Relaxed structures from a DFT study of H at the coincidence interface of Rh(111) with TiN(001)

They can include metastable forms and reference structures, such as a clean host or a free molecule. Learned potentials proposed many of the starting structures, and made any amorphous part.

A periodic cell (HN44Rh96Ti44), relaxed in r2SCAN with the first 38 atoms held:
185
Lattice="-2.6874 9.3093 0 -10.7495 0 0 0.4083 1.3822 21.9983" pbc="T T T"
N -6.881 10.196 18.382
Ti -6.222 1.343 18.542
N -8.317 1.757 18.542
N -1.761 2.547 18.546
Ti -3.831 2.932 18.534
N -5.904 3.469 18.491
Ti -7.936 3.831 18.547
N -10.029 4.297 18.529
N -3.457 5.067 18.523
Ti -5.543 5.539 18.524
N -7.606 6.022 18.494
N -11.761 6.814 18.474
N -5.158 7.612 18.507
Ti -7.256 8.15 18.543
N -9.307 8.539 18.509
Ti -4.852 9.744 18.547
Ti -10.439 2.173 18.62
Ti -1.404 4.754 18.635
Ti -9.648 6.369 18.592
Ti -3.11 7.27 18.577
Ti -11.348 8.917 18.623
N -2.752 9.334 18.558
Rh -2.211 2.111 20.636
Rh -3.568 4.478 20.612
Rh -7.611 6.613 20.608
Rh -4.902 6.829 20.635
Rh -8.946 8.991 20.632
Rh -7.676 2.021 20.659
Rh -6.253 4.283 20.658
Rh -3.489 9.085 20.696
Rh -4.891 2.052 20.825
Rh -9.053 4.38 20.77
Rh -6.227 9.084 20.819
Rh -2.175 6.724 20.885
Rh -10.283 2.064 21.022
Rh -0.878 4.394 21.004
Rh -10.323 6.718 20.964
Rh -11.631 9.037 21.001
Rh -6.689 4.531 0.897
Rh -8.047 6.855 0.936
Rh -8.048 2.214 0.954
Rh -5.345 2.227 0.956
Rh -2.686 2.231 1.021
Rh -9.366 4.552 1.041
Rh -4.017 4.581 0.956
Rh -5.34 6.902 0.97
Rh -9.403 9.183 0.954
Rh -6.689 9.217 0.985
Rh -4.017 9.201 1.049
Rh -1.303 4.545 1.149
Rh -10.699 6.894 1.116
Rh -2.658 6.87 1.098
Rh -12.039 9.217 1.138
Rh -10.698 2.224 1.152
Rh -5.363 3.771 3.129
Rh -6.7 6.089 3.139
Rh -6.692 1.446 3.171
Rh -4.031 1.444 3.166
Rh -1.333 1.442 3.227
Rh -8.017 3.771 3.182
Rh -2.692 3.772 3.211
Rh -9.354 6.102 3.233
Rh -4.034 6.099 3.188
Rh -8.043 8.421 3.172
Rh -5.373 8.426 3.179
Rh -2.66 8.426 3.239
Rh -9.345 1.451 3.272
Rh -10.695 3.776 3.27
Rh -12.053 6.103 3.262
Rh -10.696 8.434 3.267
Rh -10.716 0.672 5.397
Rh -5.379 0.664 5.396
Rh -2.682 0.662 5.357
Rh -6.71 2.986 5.413
Rh -4.038 2.991 5.357
Rh -1.318 2.996 5.377
Rh -10.706 5.336 5.448
Rh -8.038 5.316 5.423
Rh -5.38 5.318 5.353
Rh -2.664 5.318 5.365
Rh -4.012 7.644 5.357
Rh -12.053 7.664 5.432
Rh -6.72 7.652 5.364
Rh -8.021 0.668 5.479
Rh -9.361 2.996 5.45
Rh -9.375 7.655 5.474
Rh -2.674 2.217 7.498
Rh -1.335 4.541 7.539
Rh -4.021 4.554 7.491
Rh -5.362 6.884 7.495
Rh -2.68 6.861 7.523
Rh -6.717 9.215 7.536
Rh -4.015 9.188 7.511
Rh -10.742 2.215 7.556
Rh -5.368 2.212 7.569
Rh -6.7 4.528 7.599
Rh -7.988 6.893 7.63
Rh -12.081 9.215 7.617
Rh -8.004 2.217 7.731
Rh -9.363 4.494 7.667
Rh -10.773 6.923 7.671
Rh -9.371 9.198 7.784
H -9.371 6.103 8.475
Rh -3.981 1.448 9.698
Rh -1.33 1.431 9.737
Rh -5.309 3.767 9.731
Rh -2.679 3.756 9.71
Rh -4.042 6.085 9.69
Rh -5.358 8.413 9.679
Rh -9.466 1.433 9.789
Rh -10.818 3.738 9.761
Rh -6.651 6.067 9.778
Rh -1.426 6.059 9.771
Rh -2.725 8.402 9.764
Rh -7.956 8.382 10.029
Rh -10.836 8.467 10.05
Rh -6.658 1.416 10.077
Rh -8.066 3.751 10.106
Rh -9.476 6.11 10.217
Ti -1.734 2.632 12.001
Ti -3.434 5.084 11.97
Ti -5.109 7.579 11.999
Ti -4.128 0.837 12.078
Ti -8.37 1.753 12.119
Ti -5.87 3.417 12.103
Ti -10.078 4.256 12.126
Ti -7.589 5.964 12.138
Ti -11.807 6.846 12.095
Ti -2.745 9.446 12.076
N -6.27 1.328 12.193
N -7.969 3.853 12.218
N -7.244 8.079 12.174
Ti -9.331 8.535 12.174
N -11.382 8.916 12.184
N -10.425 2.184 12.324
N -3.804 3 12.31
N -1.38 4.702 12.342
N -5.511 5.523 12.302
N -9.681 6.378 12.262
N -3.08 7.228 12.31
N -4.785 9.776 12.288
N -6.868 10.196 14.246
Ti -6.267 1.329 14.298
N -8.341 1.738 14.279
Ti -10.427 2.167 14.34
N -1.739 2.582 14.317
Ti -3.796 2.998 14.288
N -5.891 3.428 14.273
Ti -7.976 3.853 14.318
N -10.054 4.279 14.3
Ti -1.385 4.719 14.315
N -3.447 5.117 14.317
Ti -5.51 5.539 14.3
N -7.603 5.968 14.275
Ti -9.691 6.38 14.304
N -11.764 6.82 14.286
Ti -3.093 7.246 14.298
N -5.159 7.657 14.273
Ti -7.231 8.084 14.292
N -9.318 8.512 14.269
Ti -11.404 8.924 14.322
N -2.717 9.355 14.289
Ti -4.779 9.767 14.291
N -6.266 1.325 16.417
Ti -8.345 1.735 16.415
Ti -1.74 2.581 16.448
N -3.816 3.003 16.438
Ti -5.897 3.447 16.39
N -7.974 3.86 16.436
Ti -10.05 4.273 16.444
Ti -3.442 5.106 16.449
N -5.526 5.544 16.438
Ti -7.609 6.003 16.397
N -9.682 6.401 16.438
Ti -11.76 6.819 16.441
Ti -5.158 7.637 16.409
N -7.238 8.089 16.418
Ti -9.319 8.529 16.383
Ti -2.72 9.355 16.436
N -4.793 9.766 16.441
Ti -6.866 10.186 16.361
N -10.416 2.159 16.485
N -1.374 4.69 16.483
N -3.085 7.23 16.461
N -11.396 8.938 16.455

A periodic cell (HN44Rh96Ti44), relaxed in r2SCAN with the first 38 atoms held:
185
Lattice="-2.6874 9.3093 0 -10.7495 0 0 0.4083 1.3822 21.9983" pbc="T T T"
N -6.881 10.196 18.382
Ti -6.222 1.343 18.542
N -8.317 1.757 18.542
N -1.761 2.547 18.546
Ti -3.831 2.932 18.534
N -5.904 3.469 18.491
Ti -7.936 3.831 18.547
N -10.029 4.297 18.529
N -3.457 5.067 18.523
Ti -5.543 5.539 18.524
N -7.606 6.022 18.494
N -11.761 6.814 18.474
N -5.158 7.612 18.507
Ti -7.256 8.15 18.543
N -9.307 8.539 18.509
Ti -4.852 9.744 18.547
Ti -10.439 2.173 18.62
Ti -1.404 4.754 18.635
Ti -9.648 6.369 18.592
Ti -3.11 7.27 18.577
Ti -11.348 8.917 18.623
N -2.752 9.334 18.558
Rh -2.211 2.111 20.636
Rh -3.568 4.478 20.612
Rh -7.611 6.613 20.608
Rh -4.902 6.829 20.635
Rh -8.946 8.991 20.632
Rh -7.676 2.021 20.659
Rh -6.253 4.283 20.658
Rh -3.489 9.085 20.696
Rh -4.891 2.052 20.825
Rh -9.053 4.38 20.77
Rh -6.227 9.084 20.819
Rh -2.175 6.724 20.885
Rh -10.283 2.064 21.022
Rh -0.878 4.394 21.004
Rh -10.323 6.718 20.964
Rh -11.631 9.037 21.001
Rh -6.683 4.531 0.896
Rh -8.041 6.855 0.939
Rh -8.043 2.214 0.957
Rh -5.338 2.227 0.957
Rh -2.679 2.23 1.022
Rh -9.36 4.552 1.04
Rh -4.01 4.581 0.957
Rh -5.334 6.901 0.971
Rh -9.397 9.183 0.954
Rh -6.683 9.217 0.985
Rh -1.297 4.544 1.149
Rh -10.692 6.894 1.117
Rh -2.651 6.869 1.101
Rh -12.033 9.218 1.141
Rh -4.01 9.198 1.054
Rh -10.692 2.225 1.152
Rh -5.355 3.771 3.13
Rh -6.693 6.089 3.143
Rh -6.684 1.446 3.171
Rh -4.021 1.443 3.167
Rh -1.322 1.44 3.228
Rh -8.009 3.774 3.185
Rh -2.682 3.771 3.212
Rh -9.345 6.101 3.238
Rh -4.026 6.098 3.191
Rh -8.035 8.419 3.175
Rh -5.365 8.423 3.182
Rh -2.65 8.422 3.243
Rh -9.336 1.452 3.275
Rh -10.685 3.777 3.272
Rh -12.041 6.101 3.265
Rh -10.686 8.432 3.269
Rh -10.703 0.671 5.398
Rh -5.365 0.664 5.386
Rh -2.67 0.659 5.359
Rh -6.701 2.988 5.414
Rh -4.026 2.991 5.358
Rh -1.302 2.995 5.375
Rh -8.031 5.319 5.439
Rh -5.371 5.318 5.356
Rh -2.652 5.317 5.365
Rh -6.715 7.646 5.374
Rh -4.001 7.638 5.361
Rh -12.036 7.66 5.438
Rh -8.01 0.67 5.48
Rh -9.349 3.004 5.456
Rh -10.692 5.336 5.455
Rh -9.362 7.648 5.49
Rh -2.651 2.219 7.493
Rh -1.313 4.539 7.533
Rh -4.006 4.554 7.49
Rh -5.358 6.88 7.503
Rh -2.656 6.856 7.524
Rh -6.685 9.194 7.527
Rh -3.999 9.184 7.508
Rh -10.718 2.22 7.555
Rh -5.354 2.228 7.56
Rh -6.695 4.532 7.602
Rh -12.066 9.204 7.616
Rh -8.009 2.234 7.724
Rh -9.354 4.56 7.711
Rh -10.713 6.888 7.705
Rh -8.033 6.851 7.689
Rh -9.385 9.182 7.736
H -8.063 9.782 8.894
Rh -1.305 1.424 9.724
Rh -3.94 1.464 9.739
Rh -5.291 3.774 9.736
Rh -2.66 3.756 9.701
Rh -4.018 6.078 9.689
Rh -5.322 8.404 9.69
Rh -9.444 1.428 9.785
Rh -10.798 3.736 9.753
Rh -6.633 6.057 9.784
Rh -1.392 6.054 9.763
Rh -2.702 8.4 9.755
Rh -10.827 8.443 10.041
Rh -6.668 1.431 10.101
Rh -8.058 3.754 10.094
Rh -9.444 6.104 10.099
Rh -7.928 8.345 10.064
Ti -1.742 2.626 11.986
Ti -3.44 5.078 11.968
Ti -5.112 7.576 12.014
Ti -4.133 0.844 12.097
Ti -8.381 1.755 12.129
Ti -5.877 3.422 12.101
Ti -10.085 4.268 12.102
Ti -7.607 5.967 12.126
Ti -11.811 6.849 12.093
Ti -2.751 9.446 12.076
N -6.278 1.329 12.205
N -7.977 3.856 12.212
N -9.683 6.37 12.205
N -7.255 8.083 12.176
Ti -9.343 8.534 12.182
N -11.388 8.92 12.182
N -10.433 2.185 12.324
N -3.811 3.002 12.316
N -1.388 4.702 12.335
N -5.515 5.523 12.296
N -3.087 7.229 12.306
N -4.79 9.777 12.292
Ti -6.274 1.331 14.297
N -8.347 1.74 14.281
Ti -10.433 2.174 14.336
N -1.744 2.583 14.318
Ti -3.799 3.002 14.291
N -5.898 3.429 14.273
Ti -7.983 3.857 14.315
N -10.059 4.282 14.292
Ti -1.386 4.718 14.308
N -3.451 5.117 14.316
Ti -5.52 5.541 14.297
N -7.611 5.969 14.267
Ti -9.695 6.377 14.304
N -11.765 6.819 14.279
Ti -3.095 7.241 14.298
N -5.163 7.657 14.271
Ti -7.236 8.078 14.291
N -9.325 8.509 14.267
Ti -11.412 8.924 14.32
N -2.72 9.355 14.289
Ti -4.78 9.766 14.293
N -6.872 10.196 14.25
N -6.269 1.326 16.417
Ti -8.348 1.736 16.414
Ti -1.741 2.581 16.449
N -3.818 3.004 16.438
Ti -5.9 3.45 16.39
N -7.976 3.861 16.435
Ti -10.053 4.277 16.442
Ti -3.444 5.106 16.448
N -5.528 5.544 16.437
Ti -7.614 6.002 16.393
N -9.685 6.401 16.436
Ti -11.762 6.818 16.436
Ti -5.159 7.635 16.406
N -7.241 8.089 16.417
Ti -9.323 8.526 16.38
Ti -2.723 9.354 16.435
N -4.795 9.766 16.442
Ti -6.869 10.186 16.362
N -10.418 2.16 16.484
N -1.376 4.69 16.48
N -3.087 7.23 16.46
N -11.398 8.938 16.454

A periodic cell (HN44Rh96Ti44), relaxed in r2SCAN with the first 38 atoms held:
185
Lattice="-2.6874 9.3093 0 -10.7495 0 0 0.4083 1.3822 21.9983" pbc="T T T"
N -6.881 10.196 18.382
Ti -6.222 1.343 18.542
N -8.317 1.757 18.542
N -1.761 2.547 18.546
Ti -3.831 2.932 18.534
N -5.904 3.469 18.491
Ti -7.936 3.831 18.547
N -10.029 4.297 18.529
N -3.457 5.067 18.523
Ti -5.543 5.539 18.524
N -7.606 6.022 18.494
N -11.761 6.814 18.474
N -5.158 7.612 18.507
Ti -7.256 8.15 18.543
N -9.307 8.539 18.509
Ti -4.852 9.744 18.547
Ti -10.439 2.173 18.62
Ti -1.404 4.754 18.635
Ti -9.648 6.369 18.592
Ti -3.11 7.27 18.577
Ti -11.348 8.917 18.623
N -2.752 9.334 18.558
Rh -2.211 2.111 20.636
Rh -3.568 4.478 20.612
Rh -7.611 6.613 20.608
Rh -4.902 6.829 20.635
Rh -8.946 8.991 20.632
Rh -7.676 2.021 20.659
Rh -6.253 4.283 20.658
Rh -3.489 9.085 20.696
Rh -4.891 2.052 20.825
Rh -9.053 4.38 20.77
Rh -6.227 9.084 20.819
Rh -2.175 6.724 20.885
Rh -10.283 2.064 21.022
Rh -0.878 4.394 21.004
Rh -10.323 6.718 20.964
Rh -11.631 9.037 21.001
Rh -6.692 4.529 0.898
Rh -8.049 6.853 0.938
Rh -8.051 2.212 0.956
Rh -5.347 2.225 0.958
Rh -2.688 2.228 1.021
Rh -9.369 4.55 1.044
Rh -4.019 4.58 0.955
Rh -5.343 6.899 0.972
Rh -9.405 9.181 0.953
Rh -6.691 9.214 0.986
Rh -1.306 4.543 1.149
Rh -10.701 6.891 1.118
Rh -2.661 6.868 1.099
Rh -12.041 9.215 1.143
Rh -4.019 9.198 1.053
Rh -10.701 2.222 1.156
Rh -5.366 3.768 3.13
Rh -6.706 6.087 3.143
Rh -6.695 1.441 3.172
Rh -4.034 1.44 3.168
Rh -1.337 1.438 3.229
Rh -8.022 3.77 3.185
Rh -2.695 3.769 3.212
Rh -9.358 6.101 3.239
Rh -4.037 6.096 3.19
Rh -8.048 8.417 3.175
Rh -5.378 8.422 3.183
Rh -2.663 8.42 3.243
Rh -9.349 1.447 3.276
Rh -10.7 3.776 3.273
Rh -12.054 6.1 3.265
Rh -10.698 8.429 3.272
Rh -10.719 0.666 5.403
Rh -5.384 0.658 5.396
Rh -2.688 0.654 5.361
Rh -6.715 2.985 5.412
Rh -4.043 2.987 5.358
Rh -1.322 2.992 5.378
Rh -8.046 5.317 5.438
Rh -5.386 5.316 5.353
Rh -2.671 5.315 5.365
Rh -6.731 7.646 5.372
Rh -4.018 7.637 5.361
Rh -12.054 7.656 5.439
Rh -8.027 0.663 5.481
Rh -9.369 2.997 5.451
Rh -10.711 5.333 5.458
Rh -9.38 7.647 5.492
Rh -2.68 2.211 7.499
Rh -4.029 4.549 7.492
Rh -1.344 4.54 7.536
Rh -5.378 6.88 7.498
Rh -2.677 6.853 7.527
Rh -6.726 9.2 7.538
Rh -4.019 9.18 7.513
Rh -10.762 2.206 7.555
Rh -5.372 2.205 7.569
Rh -6.703 4.533 7.596
Rh -12.083 9.189 7.618
Rh -8.001 2.199 7.694
Rh -9.38 4.583 7.682
Rh -10.731 6.892 7.707
Rh -8.049 6.865 7.685
Rh -9.375 9.184 7.782
H -9.166 3.117 8.847
Rh -3.987 1.442 9.695
Rh -1.349 1.415 9.744
Rh -5.312 3.759 9.726
Rh -2.686 3.751 9.71
Rh -4.043 6.076 9.69
Rh -5.361 8.404 9.681
Rh -9.479 1.396 9.819
Rh -10.847 3.741 9.786
Rh -6.652 6.065 9.775
Rh -1.416 6.054 9.767
Rh -2.73 8.392 9.765
Rh -10.834 8.447 10.04
Rh -7.958 8.369 10.015
Rh -6.649 1.4 10.086
Rh -8.047 3.765 10.138
Rh -9.458 6.117 10.104
Ti -1.729 2.639 12.011
Ti -3.432 5.088 11.966
Ti -5.108 7.58 12.009
Ti -4.127 0.84 12.078
Ti -8.368 1.751 12.128
Ti -5.866 3.422 12.113
Ti -10.077 4.271 12.112
Ti -7.597 5.973 12.124
Ti -11.804 6.846 12.095
Ti -2.742 9.448 12.08
N -6.268 1.33 12.194
N -7.965 3.859 12.231
N -9.675 6.372 12.208
N -7.246 8.083 12.171
Ti -9.331 8.53 12.169
N -11.378 8.916 12.183
N -10.421 2.186 12.323
N -3.803 3.003 12.308
N -1.382 4.71 12.343
N -5.506 5.524 12.301
N -3.08 7.231 12.305
N -4.782 9.782 12.283
N -6.867 10.198 14.245
Ti -6.265 1.326 14.296
N -8.34 1.739 14.28
Ti -10.425 2.173 14.338
N -1.737 2.585 14.314
Ti -3.794 3.002 14.289
N -5.89 3.429 14.274
Ti -7.975 3.858 14.315
N -10.052 4.284 14.295
Ti -1.382 4.722 14.314
N -3.446 5.12 14.318
Ti -5.513 5.545 14.297
N -7.604 5.972 14.269
Ti -9.687 6.381 14.305
N -11.76 6.821 14.28
Ti -3.09 7.245 14.298
N -5.158 7.66 14.27
Ti -7.231 8.085 14.289
N -9.318 8.51 14.264
Ti -11.403 8.923 14.319
N -2.715 9.357 14.289
Ti -4.777 9.769 14.29
N -6.266 1.326 16.416
Ti -8.344 1.734 16.414
Ti -1.739 2.581 16.446
N -3.816 3.004 16.437
Ti -5.896 3.45 16.389
N -7.973 3.861 16.434
Ti -10.049 4.278 16.442
Ti -3.441 5.107 16.449
N -5.525 5.545 16.438
Ti -7.611 6.004 16.394
N -9.681 6.402 16.436
Ti -11.759 6.821 16.436
Ti -5.157 7.638 16.406
N -7.238 8.09 16.417
Ti -9.318 8.527 16.38
Ti -2.72 9.355 16.434
N -4.793 9.767 16.44
Ti -6.865 10.187 16.36
N -10.415 2.16 16.484
N -1.373 4.692 16.482
N -3.084 7.231 16.46
N -11.395 8.939 16.453

A periodic cell (HN44Rh96Ti44), relaxed in r2SCAN with the first 38 atoms held:
185
Lattice="-2.6874 9.3093 0 -10.7495 0 0 0.4083 1.3822 21.9983" pbc="T T T"
N -6.881 10.196 18.382
Ti -6.222 1.343 18.542
N -8.317 1.757 18.542
N -1.761 2.547 18.546
Ti -3.831 2.932 18.534
N -5.904 3.469 18.491
Ti -7.936 3.831 18.547
N -10.029 4.297 18.529
N -3.457 5.067 18.523
Ti -5.543 5.539 18.524
N -7.606 6.022 18.494
N -11.761 6.814 18.474
N -5.158 7.612 18.507
Ti -7.256 8.15 18.543
N -9.307 8.539 18.509
Ti -4.852 9.744 18.547
Ti -10.439 2.173 18.62
Ti -1.404 4.754 18.635
Ti -9.648 6.369 18.592
Ti -3.11 7.27 18.577
Ti -11.348 8.917 18.623
N -2.752 9.334 18.558
Rh -2.211 2.111 20.636
Rh -3.568 4.478 20.612
Rh -7.611 6.613 20.608
Rh -4.902 6.829 20.635
Rh -8.946 8.991 20.632
Rh -7.676 2.021 20.659
Rh -6.253 4.283 20.658
Rh -3.489 9.085 20.696
Rh -4.891 2.052 20.825
Rh -9.053 4.38 20.77
Rh -6.227 9.084 20.819
Rh -2.175 6.724 20.885
Rh -10.283 2.064 21.022
Rh -0.878 4.394 21.004
Rh -10.323 6.718 20.964
Rh -11.631 9.037 21.001
Rh -6.692 4.528 0.897
Rh -8.051 6.852 0.938
Rh -8.052 2.211 0.956
Rh -5.348 2.224 0.958
Rh -2.688 2.227 1.021
Rh -9.369 4.549 1.044
Rh -4.02 4.578 0.956
Rh -5.344 6.898 0.971
Rh -9.406 9.18 0.953
Rh -6.693 9.213 0.986
Rh -10.703 6.89 1.12
Rh -2.661 6.867 1.099
Rh -12.043 9.214 1.142
Rh -4.02 9.197 1.051
Rh -10.702 2.221 1.155
Rh -1.306 4.542 1.15
Rh -5.369 3.766 3.13
Rh -6.707 6.084 3.142
Rh -6.698 1.441 3.173
Rh -4.036 1.439 3.167
Rh -1.338 1.436 3.229
Rh -8.023 3.767 3.185
Rh -2.697 3.767 3.212
Rh -9.359 6.098 3.239
Rh -4.04 6.094 3.189
Rh -8.05 8.416 3.175
Rh -5.379 8.42 3.182
Rh -2.664 8.42 3.243
Rh -9.35 1.447 3.277
Rh -10.7 3.771 3.274
Rh -12.058 6.098 3.265
Rh -10.701 8.429 3.272
Rh -10.722 0.663 5.401
Rh -5.386 0.658 5.395
Rh -2.69 0.651 5.36
Rh -6.718 2.981 5.414
Rh -4.045 2.984 5.357
Rh -1.323 2.986 5.378
Rh -10.714 5.328 5.449
Rh -8.048 5.315 5.436
Rh -5.389 5.313 5.353
Rh -2.672 5.313 5.365
Rh -6.733 7.643 5.37
Rh -4.021 7.635 5.36
Rh -12.057 7.655 5.441
Rh -8.028 0.662 5.484
Rh -9.369 2.993 5.46
Rh -9.381 7.646 5.49
Rh -2.683 2.205 7.498
Rh -4.031 4.547 7.489
Rh -1.359 4.522 7.531
Rh -5.383 6.876 7.498
Rh -2.69 6.856 7.524
Rh -6.731 9.198 7.537
Rh -4.024 9.179 7.514
Rh -10.745 2.203 7.559
Rh -5.38 2.202 7.566
Rh -6.711 4.526 7.598
Rh -12.086 9.2 7.622
Rh -8.016 2.215 7.732
Rh -9.353 4.528 7.677
Rh -10.74 6.909 7.684
Rh -8.043 6.863 7.678
Rh -9.378 9.184 7.785
H -10.542 5.395 8.823
Rh -3.992 1.439 9.694
Rh -1.343 1.42 9.74
Rh -2.698 3.742 9.712
Rh -5.319 3.759 9.726
Rh -4.054 6.076 9.686
Rh -5.367 8.405 9.681
Rh -9.473 1.423 9.789
Rh -10.83 3.706 9.789
Rh -6.664 6.058 9.776
Rh -1.454 6.057 9.796
Rh -2.733 8.395 9.766
Rh -7.959 8.373 10.018
Rh -6.662 1.409 10.077
Rh -8.065 3.741 10.1
Rh -9.447 6.126 10.137
Rh -10.841 8.465 10.052
Ti -1.726 2.639 12.012
Ti -3.427 5.092 11.969
Ti -5.106 7.583 12.004
Ti -4.124 0.841 12.076
Ti -8.369 1.756 12.12
Ti -5.867 3.422 12.101
Ti -10.071 4.265 12.116
Ti -7.591 5.969 12.137
Ti -11.8 6.849 12.098
Ti -2.742 9.447 12.079
N -6.267 1.331 12.191
N -7.967 3.857 12.214
N -9.669 6.377 12.222
N -7.242 8.084 12.173
Ti -9.327 8.534 12.171
N -11.378 8.919 12.183
N -10.419 2.184 12.327
N -3.801 3.005 12.307
N -1.376 4.707 12.34
N -5.505 5.526 12.297
N -3.079 7.235 12.311
N -4.781 9.782 12.285
N -6.866 10.199 14.245
Ti -6.264 1.329 14.295
N -8.338 1.74 14.278
Ti -10.423 2.171 14.339
N -1.736 2.586 14.315
Ti -3.794 3.003 14.286
N -5.889 3.43 14.271
Ti -7.973 3.855 14.316
N -10.05 4.283 14.295
Ti -1.381 4.722 14.314
N -3.444 5.12 14.316
Ti -5.51 5.544 14.297
N -7.601 5.971 14.271
Ti -9.685 6.383 14.305
N -11.758 6.822 14.283
Ti -3.089 7.247 14.299
N -5.157 7.66 14.272
Ti -7.229 8.087 14.29
N -9.316 8.512 14.265
Ti -11.402 8.927 14.32
N -2.714 9.358 14.29
Ti -4.777 9.769 14.291
N -6.265 1.327 16.416
Ti -8.343 1.736 16.414
Ti -1.738 2.582 16.446
N -3.815 3.005 16.437
Ti -5.895 3.449 16.389
N -7.972 3.861 16.435
Ti -10.048 4.277 16.442
Ti -3.441 5.107 16.448
N -5.524 5.545 16.437
Ti -7.609 6.004 16.393
N -9.681 6.402 16.436
Ti -11.758 6.82 16.438
Ti -5.157 7.638 16.408
N -7.237 8.09 16.417
Ti -9.318 8.529 16.381
Ti -2.719 9.356 16.435
N -4.792 9.768 16.44
Ti -6.865 10.188 16.36
N -10.414 2.161 16.484
N -1.372 4.692 16.481
N -3.084 7.231 16.46
N -11.394 8.939 16.453
